Relaxed structures from a DFT study of Y on Ge's site in GeO2 (P3121)

They can include metastable forms and reference structures, such as a clean host or a free molecule. Learned potentials proposed many of the starting structures, and made any amorphous part.

A periodic cell (Ge41O84Y, charge -1), relaxed in HSE06:
126
Lattice="-2.533 4.3873 -11.3955 12.6649 -4.3873 0 -10.1319 -8.7745 0" pbc="T T T"
Ge 1.342 -6.459 -11.393
Ge -3.727 -6.326 -11.357
Ge -1.165 -1.981 -11.345
O -9.236 -4.885 -10.853
O -4.362 -4.769 -10.891
O -6.885 -0.474 -10.886
O 3.342 -0.461 -10.876
O 0.781 -4.919 -10.815
O -1.797 -0.481 -10.767
O 8.31 0.001 -10.742
O 1.292 -7.587 -10.071
O 3.813 -3.077 -10.061
O 1.304 1.265 -10.093
O -6.338 -3.057 -10.012
O -1.207 -3.104 -10.012
O -3.954 -7.275 -9.908
O -3.8 1.229 -9.798
Ge -10.314 -4.476 -9.549
Ge -5.325 -4.374 -9.492
Ge -0.199 -4.405 -9.473
Ge 4.836 -4.367 -9.51
Ge 2.34 -0.008 -9.528
Ge -2.794 -0.055 -9.374
Ge 7.28 0.219 -9.417
O 1.327 -1.313 -8.987
O 6.351 -1.207 -8.978
O -1.21 3 -9.003
O -6.372 -5.651 -8.946
O -1.246 -5.668 -8.905
O 3.794 -5.646 -8.949
O -3.732 -1.446 -8.898
O -9.382 -3.937 -8.173
O 5.862 -3.876 -8.193
O 3.302 0.48 -8.159
O -4.324 -4.011 -8.107
O 0.804 -3.926 -8.129
O -1.703 0.36 -8.05
O -1.963 -8.194 -7.948
Ge 6.495 -2.341 -7.669
Ge -6.231 -6.758 -7.608
Ge 3.889 -6.787 -7.637
Ge 1.398 -2.376 -7.611
Ge -1.148 1.941 -7.607
Ge -1.201 -6.706 -7.506
Ge -3.687 -2.499 -7.53
O -7.133 -2.618 -7.117
O 3.028 -2.612 -7.058
O 8.097 -2.605 -7.051
O 0.497 1.771 -7.068
O -4.608 -7.01 -7.039
O 0.436 -6.999 -7.006
O -2.062 -2.727 -6.962
O 5.602 -1.76 -6.285
O 0.469 -1.712 -6.298
O 10.627 -1.749 -6.276
O 3.011 -6.202 -6.249
O -7.127 -6.14 -6.242
O -2.09 -6.017 -6.173
O -4.612 -1.857 -6.198
Ge -8.755 -6.402 -5.694
Ge -3.722 -6.366 -5.684
Ge 1.384 -6.399 -5.674
Ge 6.395 -6.428 -5.718
Ge -1.129 -2.008 -5.677
Ge 3.976 -1.98 -5.738
Ge 8.999 -1.981 -5.705
O -4.401 -4.86 -5.156
O 5.819 -4.884 -5.178
O 3.432 -0.407 -5.226
O 3.296 -9.273 -5.115
O -1.71 -9.218 -5.133
O 0.82 -4.855 -5.125
O -1.763 -0.488 -5.117
O -8.828 -7.537 -4.374
O -6.48 -3.162 -4.4
O 3.885 -3.065 -4.377
O 8.906 -3.074 -4.353
O -3.769 -7.474 -4.34
O 1.284 -7.499 -4.326
O -1.146 -3.077 -4.314
Ge 2.388 -0.029 -3.882
Ge -2.727 -8.756 -3.797
Ge 2.296 -8.797 -3.769
Ge -5.436 -4.427 -3.825
Ge 4.874 -4.373 -3.806
Ge 9.863 -4.414 -3.79
Ge -0.136 -4.363 -3.744
O 1.495 -1.451 -3.468
O -6.407 -5.764 -3.284
O 8.762 -5.67 -3.325
O 6.39 -1.284 -3.254
O 1.269 -10.091 -3.236
O -1.182 -5.65 -3.219
O 3.813 -5.633 -3.24
O -6.829 -8.364 -2.462
O -4.501 -3.935 -2.462
O 5.925 -3.927 -2.49
O -1.752 -8.276 -2.439
O 3.277 -8.282 -2.425
O 0.907 -3.932 -2.423
O 10.829 -3.934 -2.406
Ge -3.727 -2.439 -2.004
Ge 1.643 -2.395 -1.995
Ge 1.295 -11.165 -1.856
Ge -6.251 -6.822 -1.906
Ge -1.147 -6.748 -1.871
Ge 3.882 -6.739 -1.893
Ge 6.504 -2.393 -1.912
O -2.113 -2.689 -1.589
O 3.306 -2.691 -1.51
O -4.614 -7.03 -1.36
O 5.512 -7.002 -1.364
O 8.136 -2.618 -1.357
O 2.938 -11.422 -1.344
O 0.469 -7.013 -1.298
O 0.934 -1.615 -0.673
O -7.162 -6.212 -0.556
O 8.08 -6.175 -0.607
O -4.468 -10.556 -0.512
O 0.429 -10.437 -0.531
O -2.088 -6.135 -0.542
O 2.991 -6.12 -0.532
Ge 4.002 -2.033 -0.051
Ge -3.717 -6.391 -0.004
Ge 6.465 -6.389 -0.037
Y -1.04 -1.825 -0.008

A periodic cell (Ge41O84Y, charge -1), relaxed in DD-r2SCAN (33.9% exact exchange):
126
Lattice="-2.4979 4.3265 -11.2657 12.4895 -4.3265 0 -9.9916 -8.653 0" pbc="T T T"
Ge 1.334 -6.348 -11.26
Ge -3.664 -6.218 -11.22
Ge -1.143 -1.922 -11.212
O -4.311 -4.681 -10.768
O -6.805 -0.452 -10.77
O 3.303 -0.434 -10.763
O -9.099 -4.796 -10.729
O 0.766 -4.826 -10.694
O -1.797 -0.443 -10.65
O 8.175 0.043 -10.638
O 1.27 -7.464 -9.95
O 1.275 1.258 -9.981
O -6.267 -2.999 -9.889
O -1.197 -3.031 -9.888
O 3.756 -3.013 -9.938
O -3.91 -7.149 -9.78
O -3.798 1.232 -9.665
Ge -10.182 -4.413 -9.441
Ge -5.271 -4.31 -9.381
Ge -0.212 -4.333 -9.364
Ge 4.755 -4.304 -9.398
Ge 2.298 -0.008 -9.428
Ge -2.793 -0.046 -9.267
Ge 7.163 0.224 -9.308
O 1.307 -1.312 -8.901
O 6.26 -1.199 -8.883
O -1.207 2.949 -8.91
O -6.301 -5.584 -8.846
O -1.24 -5.597 -8.811
O 3.732 -5.579 -8.846
O -3.702 -1.438 -8.806
O -9.264 -3.896 -8.067
O 5.778 -3.835 -8.092
O 3.248 0.458 -8.063
O -4.273 -3.972 -8.007
O 0.782 -3.882 -8.024
O -1.706 0.348 -7.955
O -1.927 -8.097 -7.859
Ge 6.425 -2.319 -7.584
Ge -6.141 -6.677 -7.52
Ge 3.842 -6.705 -7.544
Ge 1.392 -2.351 -7.526
Ge -1.13 1.906 -7.522
Ge -1.173 -6.622 -7.422
Ge -3.628 -2.476 -7.446
O -4.53 -6.916 -6.962
O -7.016 -2.585 -7.037
O 3.009 -2.574 -6.984
O 8.007 -2.572 -6.963
O 0.503 1.749 -6.998
O 0.452 -6.89 -6.93
O -2.011 -2.677 -6.9
O 0.509 -10.375 -6.192
O -7.015 -6.055 -6.163
O 2.991 -6.111 -6.164
O 0.485 -1.672 -6.226
O 5.548 -1.725 -6.213
O -2.045 -5.935 -6.099
O -4.528 -1.83 -6.121
Ge 6.317 -6.324 -5.65
Ge 3.936 -1.934 -5.675
Ge -8.632 -6.299 -5.631
Ge -3.665 -6.264 -5.619
Ge 1.375 -6.288 -5.601
Ge -1.102 -1.955 -5.62
Ge 8.886 -1.94 -5.627
O 3.373 -0.383 -5.172
O -1.69 -9.07 -5.072
O 3.241 -9.126 -5.059
O -4.352 -4.776 -5.107
O 0.805 -4.762 -5.062
O 5.734 -4.797 -5.125
O -1.745 -0.457 -5.065
O -8.723 -7.42 -4.321
O -3.726 -7.353 -4.28
O 1.255 -7.374 -4.266
O -6.396 -3.096 -4.336
O -1.142 -3.012 -4.268
O 3.832 -2.998 -4.32
O 8.778 -3.016 -4.282
Ge -5.377 -4.366 -3.781
Ge 4.797 -4.306 -3.76
Ge 2.335 -0.027 -3.838
Ge 2.248 -8.67 -3.722
Ge -2.703 -8.631 -3.747
Ge 9.719 -4.353 -3.739
Ge -0.154 -4.291 -3.695
O 1.457 -1.441 -3.43
O -6.329 -5.7 -3.254
O 8.65 -5.619 -3.285
O 1.24 -9.963 -3.203
O -1.178 -5.579 -3.186
O 3.751 -5.56 -3.206
O 6.298 -1.281 -3.218
O 5.847 -3.89 -2.454
O -6.747 -8.264 -2.427
O -1.734 -8.171 -2.399
O 3.221 -8.174 -2.386
O -4.439 -3.906 -2.427
O 0.884 -3.885 -2.381
O 10.679 -3.895 -2.364
Ge -3.651 -2.436 -1.978
Ge 1.636 -2.372 -1.972
Ge -6.157 -6.741 -1.883
Ge 3.835 -6.649 -1.867
Ge 6.43 -2.375 -1.885
Ge 1.282 -11.017 -1.827
Ge -1.125 -6.659 -1.845
O -2.045 -2.689 -1.586
O 3.288 -2.652 -1.504
O -4.532 -6.938 -1.35
O 5.455 -6.899 -1.353
O 2.914 -11.255 -1.331
O 0.483 -6.902 -1.287
O 8.048 -2.583 -1.339
O 8.003 -6.101 -0.592
O 0.969 -1.582 -0.648
O -4.383 -10.409 -0.498
O 0.441 -10.271 -0.517
O -7.043 -6.12 -0.543
O -2.044 -6.047 -0.522
O 2.966 -6.017 -0.516
Ge 3.957 -1.987 -0.053
Ge -3.662 -6.289 -0.003
Ge 6.395 -6.287 -0.038
Y -1.011 -1.778 -0.007

A periodic cell (Ge41O84Y, charge -1), relaxed in r2SCAN:
126
Lattice="-2.4937 4.3191 -11.3492 12.4683 -4.3191 0 -9.9746 -8.6383 0" pbc="T T T"
Ge 1.341 -6.317 -11.346
Ge -3.647 -6.2 -11.302
Ge -1.139 -1.904 -11.297
O -4.297 -4.636 -10.862
O -6.792 -0.415 -10.872
O 3.302 -0.395 -10.868
O 0.771 -4.764 -10.802
O -9.067 -4.739 -10.816
O -1.805 -0.397 -10.757
O 8.158 0.061 -10.732
O 1.235 -7.423 -10
O 3.719 -2.988 -9.985
O 1.232 1.272 -10.035
O -6.292 -2.979 -9.941
O -1.235 -3.003 -9.938
O -3.932 -7.12 -9.835
O -3.842 1.236 -9.725
Ge -10.175 -4.399 -9.508
Ge 4.74 -4.299 -9.465
Ge 2.283 -0.009 -9.502
Ge -5.272 -4.307 -9.448
Ge -0.221 -4.321 -9.436
Ge 7.146 0.22 -9.377
Ge -2.812 -0.049 -9.339
O 1.268 -1.331 -8.993
O 6.212 -1.214 -8.963
O -1.253 2.934 -9.003
O -6.334 -5.59 -8.93
O -1.265 -5.611 -8.907
O 3.688 -5.589 -8.934
O -3.734 -1.468 -8.906
O -9.259 -3.926 -8.089
O 0.78 -3.913 -8.06
O 5.771 -3.873 -8.122
O 3.239 0.415 -8.101
O -4.267 -4.012 -8.041
O -1.709 0.312 -8.001
O -1.908 -8.129 -7.904
Ge -6.132 -6.675 -7.574
Ge 3.839 -6.7 -7.593
Ge 1.397 -2.354 -7.583
Ge 6.421 -2.326 -7.635
Ge -1.134 1.898 -7.583
Ge -1.157 -6.624 -7.484
Ge -3.617 -2.485 -7.506
O -6.97 -2.603 -7.109
O 3.041 -2.594 -7.061
O 0.53 1.734 -7.086
O -4.497 -6.936 -7.03
O 0.494 -6.898 -7.008
O -1.969 -2.693 -6.987
O 8.029 -2.598 -7.027
O 0.522 -1.643 -6.25
O 0.54 -10.337 -6.212
O 3.024 -6.069 -6.179
O -6.977 -6.024 -6.186
O 5.576 -1.704 -6.227
O -2.008 -5.913 -6.131
O -4.481 -1.799 -6.149
Ge -8.625 -6.275 -5.68
Ge 6.317 -6.303 -5.693
Ge -3.653 -6.25 -5.663
Ge -1.094 -1.942 -5.669
Ge 3.934 -1.924 -5.714
Ge 8.875 -1.933 -5.658
Ge 1.379 -6.26 -5.641
O -4.336 -4.728 -5.17
O 5.731 -4.746 -5.19
O 3.362 -0.348 -5.227
O 3.233 -9.061 -5.127
O -1.683 -9.017 -5.125
O 0.796 -4.705 -5.128
O -1.74 -0.412 -5.133
O -8.759 -7.389 -4.338
O 6.061 -7.386 -4.343
O -3.754 -7.32 -4.283
O 1.219 -7.332 -4.269
O -1.189 -2.985 -4.282
O 3.79 -2.979 -4.327
O 8.731 -2.996 -4.278
Ge 2.31 -0.021 -3.868
Ge -2.709 -8.616 -3.769
Ge 2.234 -8.65 -3.752
Ge -5.371 -4.361 -3.811
Ge 9.702 -4.353 -3.764
Ge 4.785 -4.301 -3.787
Ge -0.172 -4.277 -3.723
O 1.408 -1.449 -3.47
O 1.206 -9.966 -3.259
O -6.351 -5.71 -3.305
O 3.713 -5.57 -3.253
O 8.616 -5.638 -3.326
O 6.249 -1.298 -3.261
O -1.217 -5.586 -3.238
O 5.852 -3.93 -2.453
O -6.747 -8.282 -2.423
O -1.73 -8.197 -2.387
O 3.218 -8.201 -2.379
O -4.426 -3.952 -2.418
O 0.879 -3.91 -2.379
O 10.677 -3.932 -2.358
Ge -3.628 -2.456 -1.989
Ge 1.634 -2.369 -1.986
Ge -6.14 -6.735 -1.9
Ge -1.119 -6.653 -1.86
Ge 3.834 -6.647 -1.878
Ge 6.423 -2.381 -1.896
Ge 1.289 -11.002 -1.845
O -2.005 -2.723 -1.6
O 3.311 -2.664 -1.531
O 2.948 -11.247 -1.369
O -4.49 -6.953 -1.384
O 5.481 -6.913 -1.385
O 8.069 -2.597 -1.366
O 0.517 -6.905 -1.325
O 8.032 -6.08 -0.573
O 0.991 -1.564 -0.636
O -4.347 -10.375 -0.478
O 0.476 -10.218 -0.51
O -6.99 -6.079 -0.524
O -2.007 -6.011 -0.502
O 2.996 -5.982 -0.495
Ge 3.949 -1.972 -0.051
Ge -3.651 -6.274 -0.003
Ge 6.396 -6.271 -0.038
Y -1.004 -1.778 -0.001
